Relaxed structures: Fm-3m Cu(111) on P42/mnm SnO2(101)

15 cells of Cu(111) on 3 of SnO2(101), with [01-1] along [1-1-1]; the film is strained by +1.6% and −2.8% in the plane and +0.4% along its normal. The learned potential PET-MAD placed the film on the substrate, for up to three pairs of terminations. DFT then relaxed up to 6 Å on each side of the interface, with the rest of the substrate held and the rest of the film rigid, and the same atoms of each slab alone.

The interface (Cu90O84Sn42), relaxed in r2SCAN+rVV10:
216
Lattice="4.7519 5.7317 0 -9.5039 5.7317 0 0 0 43.2" pbc="T T F"
O -3.258 3.852 6.838
O 1.494 3.851 6.838
O -8.627 6.72 6.839
O -3.876 6.72 6.839
O 0.876 6.72 6.839
O -3.258 9.583 6.838
Sn -2.557 2.227 7.711
Sn -4.57 5.092 7.712
Sn 0.182 5.092 7.712
Sn -7.309 7.959 7.711
Sn -2.557 7.959 7.711
Sn -4.57 10.824 7.712
O -0.912 3.379 8.412
O -6.218 6.245 8.41
O -1.466 6.245 8.41
O 3.286 6.245 8.41
O -5.663 9.11 8.412
O -0.912 9.11 8.412
O -3.297 2.027 9.593
O 1.455 2.027 9.593
O -3.832 4.892 9.594
O 0.92 4.892 9.594
O -3.297 7.759 9.593
O -3.832 10.623 9.594
Sn -4.784 3.222 10.319
Sn -0.032 3.222 10.319
Sn -7.097 6.088 10.319
Sn -2.345 6.088 10.319
Sn 2.407 6.088 10.319
Sn -4.784 8.953 10.319
O -0.927 1.568 11.14
O -6.204 4.433 11.138
O -1.452 4.433 11.138
O 3.3 4.433 11.138
O -5.679 7.3 11.14
O -0.927 7.299 11.14
O -3.828 3.098 12.167
O 0.923 3.098 12.167
O -8.052 5.964 12.167
O -3.3 5.964 12.167
O 1.452 5.964 12.167
O -3.828 8.829 12.167
Sn 0 1.436 12.979
Sn -7.128 4.302 12.979
Sn -2.376 4.302 12.979
Sn 2.376 4.302 12.979
Sn -4.752 7.168 12.979
Sn 0 7.168 12.979
O -1.452 2.64 13.791
O -5.676 5.506 13.791
O -0.923 5.506 13.791
O 3.828 5.506 13.791
O -6.204 8.372 13.791
O -1.452 8.372 13.791
O 0.923 1.306 14.824
O -3.3 4.172 14.824
O 1.452 4.172 14.824
O -3.828 7.037 14.824
O 0.924 7.037 14.824
O -3.3 9.903 14.824
Sn -2.376 2.51 15.636
Sn -4.752 5.376 15.636
Sn 0 5.376 15.636
Sn -7.128 8.242 15.636
Sn -2.376 8.242 15.636
Sn -4.752 11.107 15.636
O -5.676 3.714 16.448
O -0.923 3.714 16.448
O -6.204 6.58 16.448
O -1.452 6.58 16.448
O 3.3 6.58 16.448
O -5.676 9.446 16.448
O -3.3 2.38 17.481
O 1.452 2.38 17.481
O -8.58 5.246 17.481
O -3.828 5.246 17.481
O 0.924 5.246 17.481
O -3.3 8.111 17.481
Sn -4.752 3.584 18.293
Sn 0 3.584 18.293
Sn -7.128 6.45 18.293
Sn -2.376 6.45 18.293
Sn 2.376 6.45 18.293
Sn -4.752 9.316 18.293
O -0.923 1.922 19.105
O -6.204 4.788 19.105
O -1.452 4.788 19.105
O 3.3 4.788 19.105
O -5.676 7.654 19.105
O -0.923 7.654 19.105
O -3.823 3.441 20.132
O 0.915 3.452 20.139
O -8.054 6.318 20.132
O -3.299 6.314 20.136
O 1.454 6.309 20.138
O -3.833 9.183 20.136
Sn -0.011 1.788 20.945
Sn -2.368 4.649 20.937
Sn 2.385 4.645 20.943
Sn -7.121 4.659 20.934
Sn -4.762 7.518 20.942
Sn -0.005 7.51 20.935
O -1.454 8.719 21.736
O -1.446 3.001 21.791
O -5.682 5.867 21.779
O -0.938 5.866 21.784
O 3.814 5.868 21.775
O -6.21 8.719 21.771
O 0.939 1.642 22.772
O -3.308 4.522 22.762
O 1.438 4.514 22.784
O -3.821 7.381 22.779
O 0.913 7.377 22.784
O -3.309 10.248 22.76
Sn -2.423 2.85 23.613
Sn -4.732 5.697 23.611
Sn 0.007 5.701 23.611
Sn -7.146 8.573 23.619
Sn -2.386 8.576 23.563
Sn -4.737 11.436 23.6
O -5.746 4.088 24.37
O -5.67 9.8 24.39
O -1.363 1.288 24.467
O -1.041 4.151 24.509
O -6.131 6.972 24.489
O -1.422 6.991 24.486
Cu -0.755 2.813 26.147
Cu -6.878 5.913 26.108
Cu 2.319 6.664 26.129
Cu -0.146 7.03 26.139
Cu -2.717 7.425 26.124
Cu -3.653 9.701 26.116
Cu 0.203 0.532 26.245
Cu 1.695 2.485 26.241
Cu -3.372 3.217 26.192
Cu 0.82 4.745 26.163
Cu -1.803 5.103 26.179
Cu -5.203 7.774 26.163
Cu -5.848 3.645 26.256
Cu 3.314 4.358 26.251
Cu -4.223 5.509 26.264
Cu -1.029 1.374 28.212
Cu 0.545 3.289 28.244
Cu -1.969 3.656 28.221
Cu -7.059 4.443 28.21
Cu 2.149 5.196 28.227
Cu -0.394 5.58 28.213
Cu -2.89 5.962 28.248
Cu -5.473 6.335 28.225
Cu 1.186 7.475 28.199
Cu -1.333 7.88 28.213
Cu -3.873 8.243 28.177
Cu -4.821 10.543 28.249
Cu -4.5 4.051 28.273
Cu -7.98 6.726 28.255
Cu -6.397 8.629 28.253
Cu 0.321 1.841 30.292
Cu -2.219 2.228 30.277
Cu 1.903 3.759 30.29
Cu -0.627 4.143 30.292
Cu -3.156 4.521 30.294
Cu -5.699 4.904 30.297
Cu -8.23 5.282 30.291
Cu 3.492 5.672 30.295
Cu 0.955 6.046 30.282
Cu -1.568 6.445 30.293
Cu -4.109 6.81 30.279
Cu -6.644 7.201 30.3
Cu 0.015 8.335 30.292
Cu -2.534 8.727 30.271
Cu -5.046 9.103 30.289
Cu 0.103 0.391 32.34
Cu 1.687 2.302 32.34
Cu -0.848 2.684 32.34
Cu -3.382 3.066 32.34
Cu 3.271 4.212 32.34
Cu 0.736 4.595 32.34
Cu -1.798 4.977 32.34
Cu -4.332 5.359 32.34
Cu -6.867 5.741 32.34
Cu 2.32 6.505 32.34
Cu -0.214 6.887 32.34
Cu -2.748 7.269 32.34
Cu -5.283 7.651 32.34
Cu -1.164 9.18 32.34
Cu -3.699 9.562 32.34
Cu -1.06 1.258 34.379
Cu 0.524 3.169 34.379
Cu -2.01 3.551 34.379
Cu -4.544 3.933 34.379
Cu -7.079 4.315 34.379
Cu 2.108 5.079 34.379
Cu -0.426 5.461 34.379
Cu -2.96 5.843 34.379
Cu -5.495 6.226 34.379
Cu -8.029 6.608 34.379
Cu 1.158 7.372 34.379
Cu -1.376 7.754 34.379
Cu -3.911 8.136 34.379
Cu -6.445 8.518 34.379
Cu -4.861 10.429 34.379
Cu 0.307 1.734 36.413
Cu -2.227 2.116 36.413
Cu 1.892 3.644 36.413
Cu -0.643 4.026 36.413
Cu -3.177 4.408 36.413
Cu -5.712 4.791 36.413
Cu -8.246 5.173 36.413
Cu 3.476 5.555 36.413
Cu 0.941 5.937 36.413
Cu -1.593 6.319 36.413
Cu -4.128 6.701 36.413
Cu -6.662 7.083 36.413
Cu -0.009 8.23 36.413
Cu -2.544 8.612 36.413
Cu -5.078 8.994 36.413

The strained slab of Fm-3m Cu(111) alone (Cu90), relaxed in r2SCAN+rVV10:
90
Lattice="4.7519 5.7317 0 -9.5039 5.7317 0 0 0 24" pbc="T T F"
Cu 0.136 0.531 6.871
Cu 1.719 2.442 6.871
Cu -0.815 2.824 6.871
Cu -3.35 3.206 6.871
Cu -5.883 3.589 6.871
Cu 3.304 4.353 6.871
Cu 0.769 4.735 6.871
Cu -1.765 5.117 6.871
Cu -4.3 5.499 6.871
Cu -6.834 5.881 6.871
Cu 2.353 6.645 6.871
Cu -0.182 7.027 6.871
Cu -2.715 7.41 6.871
Cu -5.25 7.792 6.871
Cu -3.666 9.702 6.871
Cu -1.031 1.366 8.915
Cu 0.552 3.277 8.915
Cu -1.982 3.659 8.915
Cu -4.516 4.041 8.915
Cu -7.051 4.423 8.915
Cu 2.137 5.187 8.915
Cu -0.398 5.569 8.915
Cu -2.932 5.952 8.915
Cu -5.467 6.333 8.915
Cu -8.001 6.716 8.915
Cu 1.186 7.479 8.915
Cu -1.348 7.862 8.915
Cu -3.883 8.244 8.915
Cu -6.417 8.626 8.915
Cu -4.833 10.537 8.915
Cu 0.317 1.836 10.972
Cu -2.217 2.218 10.972
Cu 1.902 3.747 10.972
Cu -0.633 4.129 10.972
Cu -3.167 4.511 10.972
Cu -5.702 4.893 10.972
Cu -8.236 5.275 10.972
Cu 3.486 5.657 10.972
Cu 0.951 6.039 10.972
Cu -1.583 6.422 10.972
Cu -4.118 6.803 10.972
Cu -6.652 7.186 10.972
Cu 0.001 8.332 10.972
Cu -2.534 8.714 10.972
Cu -5.068 9.096 10.972
Cu 0.109 0.376 13.022
Cu 1.693 2.287 13.022
Cu -0.841 2.669 13.022
Cu -3.375 3.051 13.022
Cu 3.277 4.197 13.022
Cu 0.743 4.579 13.022
Cu -1.791 4.961 13.022
Cu -4.326 5.343 13.022
Cu -6.86 5.726 13.022
Cu 2.327 6.49 13.022
Cu -0.207 6.872 13.022
Cu -2.742 7.254 13.022
Cu -5.276 7.636 13.022
Cu -1.158 9.165 13.022
Cu -3.692 9.547 13.022
Cu -1.053 1.243 15.061
Cu 0.531 3.153 15.061
Cu -2.003 3.535 15.061
Cu -4.538 3.918 15.061
Cu -7.072 4.3 15.061
Cu 2.115 5.064 15.061
Cu -0.419 5.446 15.061
Cu -2.954 5.828 15.061
Cu -5.488 6.21 15.061
Cu -8.023 6.592 15.061
Cu 1.165 7.357 15.061
Cu -1.37 7.739 15.061
Cu -3.904 8.121 15.061
Cu -6.439 8.503 15.061
Cu -4.855 10.414 15.061
Cu 0.314 1.718 17.094
Cu -2.22 2.101 17.094
Cu 1.898 3.629 17.094
Cu -0.636 4.011 17.094
Cu -3.171 4.393 17.094
Cu -5.705 4.775 17.094
Cu -8.239 5.157 17.094
Cu 3.482 5.54 17.094
Cu 0.948 5.922 17.094
Cu -1.587 6.304 17.094
Cu -4.121 6.686 17.094
Cu -6.655 7.068 17.094
Cu -0.003 8.214 17.094
Cu -2.537 8.597 17.094
Cu -5.071 8.979 17.094
